Relaxed structures from a DFT study of Mg at the coincidence interface of Ru(0001) with β-Si3N4(0001)

They can include metastable forms and reference structures, such as a clean host or a free molecule. Learned potentials proposed many of the starting structures, and made any amorphous part.

A periodic cell (MgN96Ru149Si72), relaxed in r2SCAN with the first 67 atoms held:
318
Lattice="13.5215 0 0 -6.7608 11.71 0 0 0 24.551" pbc="T T T"
Ru 2.24 0.791 0.638
Ru 4.955 5.45 0.638
Ru -3.128 5.488 0.618
Ru -0.438 5.472 0.638
Ru 6.314 7.772 0.618
Ru -3.189 10.163 0.618
Ru 4.944 0.763 0.735
Ru -0.457 0.888 0.662
Ru -1.814 3.144 0.735
Ru 6.22 3.066 0.662
Ru 9.002 3.11 0.68
Ru 7.588 5.405 0.707
Ru -1.715 7.775 0.707
Ru 0.995 7.759 0.662
Ru 3.627 7.806 0.735
Ru -0.434 10.147 0.68
Ru -5.877 10.243 0.707
Ru 4.95 10.166 0.68
Ru 7.614 0.785 0.839
Ru 10.392 0.82 0.839
Ru 3.578 3.05 0.823
Ru 0.849 3.183 0.823
Ru 2.329 5.48 0.823
Ru -4.508 7.808 0.788
Ru 2.273 10.108 0.839
N 11.282 1.07 21.818
N 2.063 1.39 21.819
N 6.953 1.432 21.818
N 4.525 4.998 21.819
N 0.169 5.326 21.819
N 8.827 5.316 21.804
N -2.257 8.893 21.804
N 2.044 9.211 21.818
N 6.948 9.215 21.804
Si 9.543 3.704 21.879
Si -1.563 5.524 21.944
Si 5.563 6.399 21.944
Si 5.194 9.401 21.879
Si -1.219 10.318 21.879
Si -4.003 11.5 21.944
N 4.497 0.027 22.009
Si 5.221 1.648 21.953
Si -1.186 2.462 21.953
N -2.228 3.9 22.009
Si 2.723 7.603 21.953
N 4.488 7.787 22.009
N 9.013 0.001 23.216
Si 10.805 0.17 23.215
Si 7.971 1.469 23.215
N 8.974 2.833 23.203
N 2.252 3.904 23.213
Si 8.375 6.158 23.232
N -4.508 7.808 23.184
Si -2.761 8.08 23.232
Si 7.904 9.185 23.232
Si 1.502 10.075 23.215
N -0.181 10.261 23.203
N 4.724 10.329 23.203
Si 1.597 2.174 23.281
Si 4.079 4.202 23.281
Si 1.082 5.337 23.281
N -0.166 2.264 23.372
N 4.882 2.631 23.372
N -2.109 6.414 23.38
N 6.606 6.427 23.38
N 2.041 6.818 23.372
N -4.501 10.583 23.38
Ru 10.338 3.924 2.736
Ru 4.981 8.605 2.735
Ru -1.807 10.903 2.736
Ru 0.91 1.544 2.781
Ru 3.592 1.512 2.807
Ru 6.289 1.571 2.788
Ru 11.735 1.582 2.785
Ru -0.496 3.942 2.808
Ru 2.251 3.908 2.82
Ru 4.964 3.929 2.78
Ru 7.646 3.893 2.761
Ru -1.83 6.24 2.842
Ru 0.876 6.25 2.781
Ru 9.008 6.206 2.756
Ru 3.652 6.271 2.81
Ru 6.308 6.275 2.843
Ru -3.12 8.612 2.756
Ru -0.434 8.591 2.764
Ru 2.256 8.569 2.785
Ru 7.621 8.617 2.757
Ru -4.492 10.92 2.845
Ru 6.297 10.952 2.759
Ru 8.99 1.586 2.86
Ru 0.891 10.906 2.861
Ru 3.628 10.943 2.871
Ru 2.242 0.783 4.911
Ru 4.953 0.779 4.933
Ru 7.638 0.786 4.942
Ru 10.363 0.799 4.93
Ru 13.058 0.789 4.939
Ru 0.88 3.122 4.925
Ru 3.609 3.121 4.928
Ru 6.301 3.126 4.925
Ru 11.7 3.129 4.934
Ru 9.007 3.151 4.919
Ru -0.46 5.476 4.906
Ru 2.245 5.487 4.928
Ru 4.954 5.472 4.911
Ru 7.659 5.465 4.902
Ru 10.348 5.461 4.919
Ru -1.808 7.823 4.903
Ru 0.894 7.811 4.928
Ru 6.295 7.824 4.92
Ru 9.003 7.815 4.903
Ru -0.479 10.147 4.925
Ru 2.254 10.141 4.933
Ru 4.964 10.141 4.922
Ru -3.152 10.151 4.922
Ru 7.644 10.156 4.907
Ru 3.601 7.824 4.951
Ru 2.245 3.916 7.043
Ru 9.006 6.273 7.04
Ru -3.183 8.594 7.042
Ru 0.887 1.577 7.1
Ru 3.597 1.591 7.093
Ru 6.301 1.592 7.096
Ru 9.006 1.577 7.073
Ru 11.725 1.562 7.083
Ru -0.443 3.901 7.09
Ru 4.94 3.911 7.086
Ru 7.657 3.915 7.061
Ru 10.362 3.903 7.072
Ru -1.809 6.263 7.076
Ru 0.899 6.254 7.09
Ru 3.576 6.255 7.102
Ru 6.304 6.253 7.081
Ru -0.464 8.605 7.073
Ru 2.227 8.59 7.088
Ru 4.928 8.605 7.075
Ru 7.662 8.587 7.054
Ru -4.526 10.937 7.085
Ru 0.884 10.944 7.078
Ru 3.591 10.934 7.1
Ru 6.289 10.936 7.064
Ru -1.806 10.952 7.071
Ru 7.708 5.472 9.149
Ru 10.338 5.487 9.146
Ru 6.304 7.83 9.144
Ru -1.845 7.873 9.149
Ru 2.239 0.816 9.162
Ru 7.654 0.804 9.203
Ru 10.349 0.766 9.178
Ru 4.942 0.864 9.209
Ru -1.762 3.106 9.196
Ru 9.007 3.132 9.189
Ru 6.309 3.174 9.237
Ru -0.439 5.466 9.162
Ru 4.927 5.462 9.161
Ru 0.84 7.811 9.244
Ru 3.522 7.806 9.234
Ru 8.998 7.817 9.232
Ru -3.166 10.146 9.152
Ru 7.603 10.111 9.159
Ru -0.46 10.16 9.204
Ru 2.241 10.171 9.205
Ru 4.917 10.178 9.209
Ru 13.071 0.754 9.252
Ru 0.893 3.102 9.262
Ru 3.623 3.148 9.266
Ru 2.21 5.493 9.269
Ru -1.853 6.284 11.115
Ru 6.348 6.283 11.107
Ru -4.535 10.891 11.112
Ru 11.7 1.45 11.248
Ru 8.996 1.603 11.237
Ru 10.485 3.917 11.21
Ru 4.9 8.481 11.242
Ru -1.875 11.047 11.212
Ru 6.409 1.654 11.281
Ru 2.245 3.912 11.261
Ru 7.697 3.99 11.3
Ru 9.024 6.199 11.309
Ru -3.134 8.641 11.306
Ru -0.571 8.576 11.338
Ru 7.593 8.603 11.307
Ru 2.101 8.665 11.277
Ru 6.396 10.889 11.335
Ru 0.833 11.001 11.254
Ru 0.961 1.51 11.367
Ru 3.55 1.672 11.399
Ru -0.369 3.884 11.364
Ru 4.958 3.995 11.351
Ru 0.813 6.229 11.359
Ru 3.539 6.18 11.372
Mg 3.525 10.92 11.773
N 2.118 1.377 13.226
N 4.52 5.003 13.225
N 0.168 5.289 13.216
N 8.698 5.272 13.233
N -2.133 8.753 13.218
N 7.069 9.322 13.249
N 11.329 1.141 13.308
N 6.828 1.354 13.316
Si 5.114 1.528 13.331
Si -1.196 2.553 13.315
Si 9.395 3.703 13.306
Si -1.568 5.559 13.277
Si 5.647 6.344 13.286
Si 2.88 7.561 13.32
N 2.226 9.153 13.322
Si -1.13 10.151 13.305
Si -4.034 11.432 13.285
N 11.166 3.937 13.351
N 4.658 7.844 13.371
Si 5.381 9.46 13.353
N -2.239 11.543 13.361
N 2.263 3.894 14.523
N 2.283 11.695 14.532
Si 7.934 1.378 14.619
Si 1.582 2.283 14.62
Si 4.001 4.096 14.62
Si 1.217 5.298 14.613
Si 8.304 6.186 14.644
N -4.474 7.783 14.595
Si -2.724 7.95 14.635
Si 1.614 10.053 14.634
Si 10.801 0.238 14.654
N -0.167 2.489 14.718
N 4.683 2.475 14.726
N 8.951 2.815 14.709
N -2.024 6.368 14.739
N 6.577 6.357 14.747
N 2.273 6.708 14.716
Si 8.038 9.218 14.665
N -0.138 10.209 14.709
N 4.779 10.34 14.71
N -4.49 10.635 14.755
N 11.289 1.045 16.124
N 2.037 1.422 16.101
N 6.991 1.409 16.11
Si 5.238 1.611 16.143
Si -1.188 2.466 16.142
Si 9.512 3.698 16.12
N 11.278 3.88 16.111
N 4.521 4.927 16.096
N 0.243 5.328 16.095
N 8.798 5.314 16.099
Si -1.518 5.495 16.142
Si 5.553 6.364 16.144
Si 2.758 7.604 16.142
N 4.517 7.8 16.117
N -2.224 8.829 16.087
N 2.059 9.222 16.119
N 7.005 9.228 16.102
Si 5.245 9.416 16.132
Si -1.187 10.261 16.117
N -2.226 11.7 16.115
Si -3.986 11.522 16.15
Si 10.783 0.184 17.547
Si 7.979 1.417 17.539
Si 1.551 2.28 17.54
N 2.265 3.895 17.523
Si 4.021 4.084 17.538
Si 1.222 5.322 17.538
Si 8.309 6.181 17.531
N -4.494 7.797 17.525
Si -2.736 7.983 17.526
Si 7.989 9.226 17.54
Si 1.553 10.083 17.542
N 2.266 11.701 17.526
N -0.208 2.454 17.582
N 4.755 2.476 17.579
N 9.009 2.856 17.556
N -2.003 6.371 17.574
N 6.545 6.35 17.58
N 2.249 6.761 17.58
N -0.208 10.254 17.556
N 4.757 10.284 17.558
N -4.506 10.67 17.583
N 11.295 1.031 18.983
N 2.025 1.418 18.986
N 6.989 1.445 18.979
Si 5.228 1.615 19.027
Si -1.2 2.472 19.026
Si 9.52 3.709 18.991
N -2.244 3.899 19.028
N 4.527 4.934 18.981
N 0.23 5.343 18.981
N 8.784 5.319 18.972
Si -1.53 5.515 19.022
Si 5.556 6.372 19.022
Si 2.754 7.609 19.027
N 4.514 7.798 19.03
N -2.23 8.836 18.965
N 2.021 9.219 18.984
N 6.991 9.248 18.972
Si 5.229 9.414 18.995
Si -1.206 10.28 18.989
Si -4.003 11.518 19.026
N -2.248 11.708 19.03
Si 10.78 0.179 20.41
Si 7.979 1.434 20.41
Si 1.542 2.285 20.418
N 9.022 2.863 20.421
N 2.256 3.902 20.441
Si 4.014 4.093 20.418
Si 1.212 5.329 20.42
Si 8.3 6.193 20.398
N -4.503 7.805 20.419
Si -2.748 7.991 20.396
Si 7.98 9.232 20.402
Si 1.531 10.091 20.408
N -0.228 10.278 20.421
N 4.736 10.272 20.419
N 2.256 11.708 20.437
N -0.213 2.461 20.471
N 4.74 2.484 20.468
N -2.026 6.379 20.464
N 6.543 6.371 20.467
N 2.243 6.761 20.471
N -4.508 10.663 20.469

A periodic cell (MgN96Ru149Si72), relaxed in r2SCAN with the first 67 atoms held:
318
Lattice="13.5215 0 0 -6.7608 11.71 0 0 0 24.551" pbc="T T T"
Ru 2.24 0.791 0.638
Ru 4.955 5.45 0.638
Ru -3.128 5.488 0.618
Ru -0.438 5.472 0.638
Ru 6.314 7.772 0.618
Ru -3.189 10.163 0.618
Ru 4.944 0.763 0.735
Ru -0.457 0.888 0.662
Ru -1.814 3.144 0.735
Ru 6.22 3.066 0.662
Ru 9.002 3.11 0.68
Ru 7.588 5.405 0.707
Ru -1.715 7.775 0.707
Ru 0.995 7.759 0.662
Ru 3.627 7.806 0.735
Ru -0.434 10.147 0.68
Ru -5.877 10.243 0.707
Ru 4.95 10.166 0.68
Ru 7.614 0.785 0.839
Ru 10.392 0.82 0.839
Ru 3.578 3.05 0.823
Ru 0.849 3.183 0.823
Ru 2.329 5.48 0.823
Ru -4.508 7.808 0.788
Ru 2.273 10.108 0.839
N 11.282 1.07 21.818
N 2.063 1.39 21.819
N 6.953 1.432 21.818
N 4.525 4.998 21.819
N 0.169 5.326 21.819
N 8.827 5.316 21.804
N -2.257 8.893 21.804
N 2.044 9.211 21.818
N 6.948 9.215 21.804
Si 9.543 3.704 21.879
Si -1.563 5.524 21.944
Si 5.563 6.399 21.944
Si 5.194 9.401 21.879
Si -1.219 10.318 21.879
Si -4.003 11.5 21.944
N 4.497 0.027 22.009
Si 5.221 1.648 21.953
Si -1.186 2.462 21.953
N -2.228 3.9 22.009
Si 2.723 7.603 21.953
N 4.488 7.787 22.009
N 9.013 0.001 23.216
Si 10.805 0.17 23.215
Si 7.971 1.469 23.215
N 8.974 2.833 23.203
N 2.252 3.904 23.213
Si 8.375 6.158 23.232
N -4.508 7.808 23.184
Si -2.761 8.08 23.232
Si 7.904 9.185 23.232
Si 1.502 10.075 23.215
N -0.181 10.261 23.203
N 4.724 10.329 23.203
Si 1.597 2.174 23.281
Si 4.079 4.202 23.281
Si 1.082 5.337 23.281
N -0.166 2.264 23.372
N 4.882 2.631 23.372
N -2.109 6.414 23.38
N 6.606 6.427 23.38
N 2.041 6.818 23.372
N -4.501 10.583 23.38
Ru 10.338 3.924 2.735
Ru 4.981 8.605 2.735
Ru -1.807 10.9 2.737
Ru 0.91 1.543 2.778
Ru 3.591 1.508 2.804
Ru 6.286 1.57 2.784
Ru 11.731 1.58 2.787
Ru -0.498 3.94 2.808
Ru 2.249 3.907 2.819
Ru 4.963 3.927 2.778
Ru 7.646 3.89 2.772
Ru -1.834 6.235 2.847
Ru 0.873 6.246 2.779
Ru 9.01 6.203 2.756
Ru 3.654 6.264 2.808
Ru 6.307 6.273 2.838
Ru -3.12 8.608 2.759
Ru -0.436 8.588 2.764
Ru 2.253 8.568 2.786
Ru 7.622 8.615 2.756
Ru -4.492 10.917 2.842
Ru 6.298 10.948 2.761
Ru 8.989 1.584 2.861
Ru 0.89 10.904 2.864
Ru 3.629 10.941 2.862
Ru 2.239 0.778 4.907
Ru 4.949 0.771 4.931
Ru 7.636 0.782 4.942
Ru 10.361 0.795 4.93
Ru 13.057 0.785 4.922
Ru 0.876 3.116 4.922
Ru 3.602 3.115 4.924
Ru 6.298 3.122 4.922
Ru 9.004 3.144 4.919
Ru 11.697 3.125 4.936
Ru -0.464 5.472 4.911
Ru 2.243 5.481 4.923
Ru 4.951 5.465 4.918
Ru 7.654 5.458 4.902
Ru 10.347 5.455 4.938
Ru -1.81 7.815 4.906
Ru 0.892 7.808 4.927
Ru 3.6 7.819 4.933
Ru 6.293 7.825 4.916
Ru 9.003 7.809 4.904
Ru -3.153 10.146 4.92
Ru -0.48 10.142 4.923
Ru 2.253 10.139 4.932
Ru 4.965 10.139 4.92
Ru 7.642 10.15 4.905
Ru 2.237 3.911 7.04
Ru 9.003 6.26 7.036
Ru -3.185 8.582 7.045
Ru 7.661 8.58 7.047
Ru 0.884 1.568 7.087
Ru 3.591 1.581 7.091
Ru 6.296 1.578 7.079
Ru 9.008 1.567 7.086
Ru 11.723 1.551 7.094
Ru -0.452 3.894 7.093
Ru 4.932 3.904 7.075
Ru 7.655 3.905 7.069
Ru 10.359 3.894 7.072
Ru 0.892 6.25 7.087
Ru 3.573 6.245 7.092
Ru -1.821 6.253 7.093
Ru 6.297 6.25 7.066
Ru -0.466 8.598 7.067
Ru 2.22 8.583 7.088
Ru 4.922 8.597 7.066
Ru -4.527 10.929 7.077
Ru -1.809 10.941 7.067
Ru 0.882 10.937 7.087
Ru 3.589 10.932 7.087
Ru 6.289 10.931 7.064
Ru 7.71 5.438 9.142
Ru 6.3 7.84 9.124
Ru 2.23 0.804 9.16
Ru 4.931 0.843 9.192
Ru 7.652 0.801 9.207
Ru 10.358 0.775 9.211
Ru -1.766 3.088 9.212
Ru 3.603 3.135 9.241
Ru 8.977 3.127 9.193
Ru 6.309 3.177 9.197
Ru 4.918 5.443 9.155
Ru -0.444 5.461 9.159
Ru 10.311 5.466 9.179
Ru 0.845 7.81 9.247
Ru 3.528 7.787 9.209
Ru 8.988 7.803 9.227
Ru -1.843 7.862 9.157
Ru -3.168 10.13 9.151
Ru 2.22 10.148 9.213
Ru 7.609 10.106 9.152
Ru -0.46 10.157 9.21
Ru 4.93 10.159 9.206
Ru 13.076 0.752 9.25
Ru 0.886 3.095 9.258
Ru 2.208 5.488 9.258
Ru -1.853 6.273 11.118
Ru 6.328 6.295 11.075
Ru -4.527 10.888 11.115
Ru 6.384 1.637 11.239
Ru 2.248 3.911 11.249
Ru 10.482 3.905 11.245
Ru 4.889 8.486 11.221
Ru -1.883 11.049 11.213
Ru 11.697 1.425 11.285
Ru 9.019 1.508 11.26
Ru -0.376 3.894 11.346
Ru 4.885 3.989 11.343
Ru 0.815 6.221 11.349
Ru 9.028 6.208 11.328
Ru -3.143 8.61 11.305
Ru -0.567 8.567 11.338
Ru 7.583 8.594 11.311
Ru 2.118 8.659 11.288
Ru 3.517 10.946 11.257
Ru 6.372 10.869 11.323
Ru 0.908 10.981 11.264
Ru 0.958 1.512 11.369
Ru 3.55 1.661 11.374
Ru 3.536 6.186 11.37
Mg 7.562 4.014 11.763
N 2.13 1.39 13.225
N 4.521 5.032 13.225
N 0.216 5.331 13.225
N -2.125 8.769 13.22
N 7.033 9.355 13.23
N 11.359 1.208 13.331
N 6.872 1.464 13.304
Si 5.148 1.571 13.316
Si -1.119 2.568 13.322
N 8.717 5.209 13.293
Si -1.506 5.611 13.287
Si 5.661 6.373 13.271
Si 2.894 7.557 13.335
N 2.178 9.114 13.324
Si 5.327 9.525 13.312
Si -1.121 10.167 13.301
Si -4.012 11.452 13.283
Si 9.56 3.723 13.415
N -2.241 3.974 13.374
N 4.661 7.875 13.355
N -2.212 11.578 13.354
N 9.042 -0.001 14.544
N 2.284 3.905 14.534
Si 10.796 0.254 14.627
Si 7.957 1.396 14.625
Si 1.614 2.293 14.631
Si 4.016 4.118 14.622
Si 1.244 5.309 14.628
N -4.476 7.793 14.576
Si -2.722 7.97 14.635
Si 8.028 9.234 14.64
Si 1.624 10.065 14.627
N -0.127 2.506 14.739
N 4.696 2.494 14.72
Si 8.322 6.181 14.655
N -2.005 6.393 14.747
N 6.59 6.367 14.74
N 2.307 6.705 14.732
N -0.131 10.231 14.705
N 4.77 10.361 14.705
N -4.478 10.642 14.744
N 9.022 2.803 14.751
N 4.545 0.002 16.11
N 11.299 1.053 16.116
N 2.058 1.428 16.107
N 7 1.433 16.107
Si 5.246 1.624 16.139
Si -1.175 2.47 16.145
N -2.224 3.894 16.127
N 4.537 4.94 16.099
N 0.257 5.341 16.098
N 8.809 5.32 16.121
Si -1.503 5.511 16.148
Si 5.567 6.38 16.14
Si 2.774 7.617 16.148
N 4.53 7.815 16.112
N -2.223 8.846 16.089
N 2.065 9.231 16.116
N 7.011 9.245 16.089
Si 5.252 9.435 16.117
Si -1.178 10.274 16.115
Si -3.975 11.526 16.146
Si 9.534 3.708 16.16
N 9.033 0 17.528
Si 10.792 0.193 17.537
Si 7.986 1.423 17.542
Si 1.561 2.286 17.543
N 2.274 3.903 17.526
Si 4.031 4.093 17.538
Si 1.233 5.331 17.543
Si 8.314 6.192 17.542
N -4.489 7.807 17.522
Si -2.731 7.994 17.526
Si 7.993 9.236 17.531
Si 1.561 10.091 17.539
N -0.198 2.457 17.588
N 4.761 2.484 17.578
N 9.017 2.86 17.578
N -1.994 6.383 17.578
N 6.552 6.363 17.582
N 2.26 6.768 17.584
N -0.202 10.262 17.555
N 4.764 10.292 17.552
N -4.499 10.676 17.579
N 4.516 0.002 19.028
N 11.3 1.035 18.982
N 2.031 1.422 18.989
N 6.991 1.448 18.98
Si 5.231 1.62 19.025
Si -1.195 2.476 19.028
Si 9.525 3.716 19.006
N -2.239 3.905 19.035
N 4.533 4.94 18.983
N 0.235 5.349 18.982
N 8.788 5.326 18.98
Si -1.525 5.521 19.024
Si 5.559 6.38 19.022
Si 2.759 7.616 19.03
N 4.517 7.805 19.03
N -2.227 8.843 18.967
N 2.025 9.225 18.984
N 6.996 9.255 18.966
Si 5.233 9.421 18.989
Si -1.201 10.286 18.988
Si -3.999 11.522 19.025
N 9.019 0 20.439
Si 10.782 0.181 20.407
Si 7.98 1.435 20.41
Si 1.544 2.287 20.42
N 9.022 2.864 20.427
N 2.259 3.905 20.443
Si 4.017 4.095 20.417
Si 1.214 5.331 20.421
Si 8.301 6.198 20.402
N -4.503 7.809 20.419
Si -2.747 7.994 20.395
Si 7.98 9.235 20.399
Si 1.533 10.094 20.408
N -0.226 10.281 20.422
N 4.739 10.274 20.418
N -0.21 2.463 20.474
N 4.742 2.486 20.468
N -2.023 6.383 20.465
N 6.545 6.376 20.47
N 2.245 6.763 20.471
N -4.507 10.666 20.467

A periodic cell (MgN96Ru149Si72), relaxed in r2SCAN with the first 67 atoms held:
318
Lattice="13.5215 0 0 -6.7608 11.71 0 0 0 24.551" pbc="T T T"
Ru 2.24 0.791 0.638
Ru 4.955 5.45 0.638
Ru -3.128 5.488 0.618
Ru -0.438 5.472 0.638
Ru 6.314 7.772 0.618
Ru -3.189 10.163 0.618
Ru 4.944 0.763 0.735
Ru -0.457 0.888 0.662
Ru -1.814 3.144 0.735
Ru 6.22 3.066 0.662
Ru 9.002 3.11 0.68
Ru 7.588 5.405 0.707
Ru -1.715 7.775 0.707
Ru 0.995 7.759 0.662
Ru 3.627 7.806 0.735
Ru -0.434 10.147 0.68
Ru -5.877 10.243 0.707
Ru 4.95 10.166 0.68
Ru 7.614 0.785 0.839
Ru 10.392 0.82 0.839
Ru 3.578 3.05 0.823
Ru 0.849 3.183 0.823
Ru 2.329 5.48 0.823
Ru -4.508 7.808 0.788
Ru 2.273 10.108 0.839
N 11.282 1.07 21.818
N 2.063 1.39 21.819
N 6.953 1.432 21.818
N 4.525 4.998 21.819
N 0.169 5.326 21.819
N 8.827 5.316 21.804
N -2.257 8.893 21.804
N 2.044 9.211 21.818
N 6.948 9.215 21.804
Si 9.543 3.704 21.879
Si -1.563 5.524 21.944
Si 5.563 6.399 21.944
Si 5.194 9.401 21.879
Si -1.219 10.318 21.879
Si -4.003 11.5 21.944
N 4.497 0.027 22.009
Si 5.221 1.648 21.953
Si -1.186 2.462 21.953
N -2.228 3.9 22.009
Si 2.723 7.603 21.953
N 4.488 7.787 22.009
N 9.013 0.001 23.216
Si 10.805 0.17 23.215
Si 7.971 1.469 23.215
N 8.974 2.833 23.203
N 2.252 3.904 23.213
Si 8.375 6.158 23.232
N -4.508 7.808 23.184
Si -2.761 8.08 23.232
Si 7.904 9.185 23.232
Si 1.502 10.075 23.215
N -0.181 10.261 23.203
N 4.724 10.329 23.203
Si 1.597 2.174 23.281
Si 4.079 4.202 23.281
Si 1.082 5.337 23.281
N -0.166 2.264 23.372
N 4.882 2.631 23.372
N -2.109 6.414 23.38
N 6.606 6.427 23.38
N 2.041 6.818 23.372
N -4.501 10.583 23.38
Ru 10.342 3.92 2.738
Ru 4.987 8.602 2.736
Ru -1.803 10.9 2.735
Ru 0.915 1.542 2.791
Ru 3.597 1.509 2.803
Ru 6.29 1.569 2.788
Ru 11.736 1.578 2.784
Ru -0.493 3.94 2.801
Ru 2.257 3.904 2.82
Ru 4.967 3.924 2.781
Ru 7.652 3.89 2.763
Ru -1.826 6.235 2.843
Ru 0.878 6.245 2.777
Ru 9.012 6.202 2.757
Ru 3.657 6.264 2.808
Ru 6.314 6.269 2.841
Ru -3.116 8.607 2.756
Ru -0.43 8.588 2.762
Ru 2.259 8.567 2.785
Ru 7.625 8.615 2.757
Ru -4.488 10.916 2.84
Ru 6.302 10.946 2.762
Ru 8.994 1.583 2.863
Ru 0.895 10.903 2.862
Ru 3.634 10.94 2.861
Ru 2.251 0.774 4.91
Ru 4.962 0.771 4.934
Ru 7.646 0.778 4.931
Ru 10.369 0.793 4.931
Ru 13.067 0.78 4.926
Ru 0.886 3.116 4.918
Ru 3.617 3.114 4.936
Ru 6.309 3.12 4.926
Ru 9.017 3.142 4.924
Ru 11.709 3.119 4.946
Ru -0.455 5.468 4.908
Ru 2.254 5.479 4.926
Ru 4.962 5.463 4.91
Ru 7.666 5.455 4.905
Ru 10.358 5.451 4.923
Ru -1.8 7.814 4.899
Ru 0.902 7.805 4.924
Ru 3.608 7.816 4.931
Ru 6.305 7.819 4.919
Ru 9.013 7.806 4.904
Ru -3.141 10.142 4.913
Ru -0.471 10.141 4.922
Ru 2.262 10.136 4.931
Ru 4.971 10.133 4.923
Ru 7.65 10.149 4.916
Ru 2.258 3.902 7.043
Ru 9.022 6.26 7.043
Ru -3.168 8.582 7.043
Ru 0.905 1.567 7.1
Ru 3.611 1.579 7.083
Ru 6.315 1.582 7.091
Ru 9.021 1.562 7.088
Ru 11.732 1.553 7.08
Ru -0.44 3.893 7.082
Ru 4.955 3.898 7.094
Ru 7.674 3.9 7.067
Ru 10.379 3.883 7.081
Ru 0.911 6.246 7.092
Ru 3.591 6.239 7.09
Ru 6.321 6.24 7.079
Ru -1.799 6.252 7.079
Ru -0.453 8.595 7.064
Ru 2.237 8.579 7.083
Ru 4.946 8.586 7.067
Ru 7.675 8.574 7.051
Ru -4.51 10.924 7.072
Ru -1.795 10.94 7.067
Ru 0.898 10.935 7.083
Ru 3.603 10.926 7.09
Ru 6.302 10.92 7.065
Ru 10.354 5.467 9.15
Ru 6.325 7.81 9.149
Ru -3.146 10.127 9.132
Ru -0.41 0.744 9.21
Ru 2.248 0.801 9.156
Ru 7.668 0.796 9.217
Ru 10.373 0.771 9.215
Ru 4.962 0.85 9.211
Ru -1.729 3.075 9.222
Ru 0.907 3.083 9.215
Ru 9.019 3.107 9.215
Ru 6.333 3.161 9.243
Ru -0.424 5.457 9.155
Ru 4.942 5.452 9.16
Ru 7.73 5.455 9.151
Ru -4.503 7.803 9.231
Ru 0.861 7.809 9.242
Ru 3.542 7.774 9.208
Ru -1.827 7.859 9.151
Ru 2.233 10.142 9.207
Ru 4.935 10.145 9.199
Ru 7.625 10.099 9.151
Ru -0.447 10.157 9.208
Ru 3.634 3.131 9.265
Ru 2.226 5.489 9.257
Ru -1.824 6.265 11.106
Ru 6.369 6.259 11.114
Ru -4.508 10.84 11.118
Ru 2.264 3.921 11.24
Ru 10.5 3.906 11.224
Ru 4.904 8.475 11.21
Ru -1.888 11.037 11.21
Ru 11.718 1.415 11.293
Ru 9.044 1.5 11.269
Ru 6.413 1.641 11.281
Ru 7.692 4.003 11.329
Ru 9.044 6.187 11.306
Ru -0.552 8.564 11.327
Ru 7.611 8.588 11.316
Ru -3.127 8.651 11.305
Ru 2.123 8.654 11.283
Ru 6.318 10.784 11.307
Ru 3.552 10.927 11.253
Ru 0.934 10.972 11.264
Ru 3.628 1.665 11.363
Ru -0.338 3.92 11.386
Ru 4.98 4.004 11.354
Ru 0.83 6.231 11.354
Ru 3.543 6.153 11.379
Mg 0.914 1.465 11.694
N 4.506 5.04 13.223
N 0.157 5.298 13.219
N 8.66 5.298 13.224
N -2.15 8.775 13.22
N 7.002 9.374 13.226
N 11.298 1.237 13.332
N 2.189 1.403 13.323
N 6.816 1.39 13.319
Si 5.105 1.558 13.343
Si -1.241 2.645 13.35
Si 9.366 3.736 13.311
Si -1.579 5.603 13.285
Si 5.63 6.394 13.283
Si 2.865 7.562 13.326
N 2.162 9.13 13.319
Si 5.291 9.544 13.316
Si -1.141 10.166 13.305
Si -4.033 11.467 13.297
N 11.125 4.002 13.367
N 4.634 7.892 13.355
N -2.238 11.563 13.35
N 2.259 3.918 14.544
N 9.014 0.009 14.554
Si 10.764 0.267 14.632
Si 7.915 1.397 14.626
Si 3.994 4.127 14.625
Si 1.206 5.309 14.622
Si 8.278 6.216 14.64
N -4.507 7.815 14.575
Si -2.753 7.983 14.637
Si 7.997 9.255 14.64
Si 1.602 10.074 14.627
Si 1.597 2.3 14.658
N -0.169 2.524 14.727
N 4.687 2.511 14.735
N 8.929 2.839 14.708
N -2.04 6.404 14.746
N 6.555 6.392 14.747
N 2.267 6.713 14.721
N -0.153 10.229 14.707
N 4.744 10.377 14.713
N -4.503 10.649 14.754
N 4.52 0.012 16.11
N 11.269 1.065 16.12
N 2.023 1.435 16.134
N 6.975 1.428 16.116
Si 5.226 1.633 16.148
Si -1.2 2.479 16.148
Si 9.499 3.718 16.118
N 11.266 3.9 16.111
N 4.511 4.952 16.103
N 0.228 5.349 16.098
N 8.783 5.336 16.09
Si -1.533 5.517 16.144
Si 5.538 6.391 16.147
Si 2.745 7.622 16.142
N 4.501 7.825 16.111
N -2.244 8.854 16.09
N 2.043 9.238 16.114
N 6.985 9.255 16.092
Si 5.226 9.445 16.12
Si -1.2 10.283 16.116
Si -4.002 11.537 16.151
N 9.016 0.005 17.532
Si 10.772 0.2 17.542
Si 7.969 1.43 17.539
N 2.253 3.91 17.532
Si 4.01 4.1 17.542
Si 1.211 5.337 17.54
Si 8.297 6.197 17.529
N -4.506 7.812 17.518
Si -2.749 8 17.527
Si 7.975 9.242 17.529
Si 1.543 10.097 17.539
Si 1.537 2.294 17.559
N -0.221 2.468 17.59
N 4.744 2.492 17.586
N 8.997 2.872 17.554
N -2.016 6.387 17.578
N 6.534 6.369 17.58
N 2.24 6.774 17.58
N -0.219 10.267 17.554
N 4.746 10.299 17.557
N -4.515 10.681 17.584
N 4.505 0.007 19.03
N 11.286 1.04 18.985
N 2.017 1.425 18.996
N 6.982 1.454 18.982
Si 5.221 1.625 19.028
Si -1.211 2.482 19.031
Si 9.512 3.719 18.99
N -2.253 3.91 19.031
N 4.52 4.945 18.986
N 8.775 5.33 18.967
N 0.222 5.355 18.983
Si -1.538 5.525 19.023
Si 5.549 6.383 19.024
Si 2.748 7.619 19.026
N 4.506 7.808 19.029
N -2.239 8.846 18.967
N 2.013 9.228 18.981
N 6.984 9.257 18.968
Si 5.221 9.425 18.99
Si -1.213 10.289 18.989
Si -4.011 11.526 19.027
N 9.013 0.002 20.441
Si 10.776 0.182 20.409
Si 7.976 1.439 20.408
Si 1.538 2.29 20.425
N 9.017 2.869 20.419
N 2.252 3.907 20.445
Si 4.011 4.097 20.419
Si 1.208 5.335 20.418
Si 8.297 6.197 20.397
N -4.508 7.809 20.417
Si -2.753 7.995 20.396
Si 7.976 9.236 20.398
Si 1.528 10.095 20.408
N -0.231 10.283 20.42
N 4.733 10.276 20.421
N -0.218 2.467 20.474
N 4.736 2.489 20.472
N -2.03 6.384 20.467
N 6.54 6.377 20.468
N 2.239 6.766 20.47
N -4.512 10.666 20.469
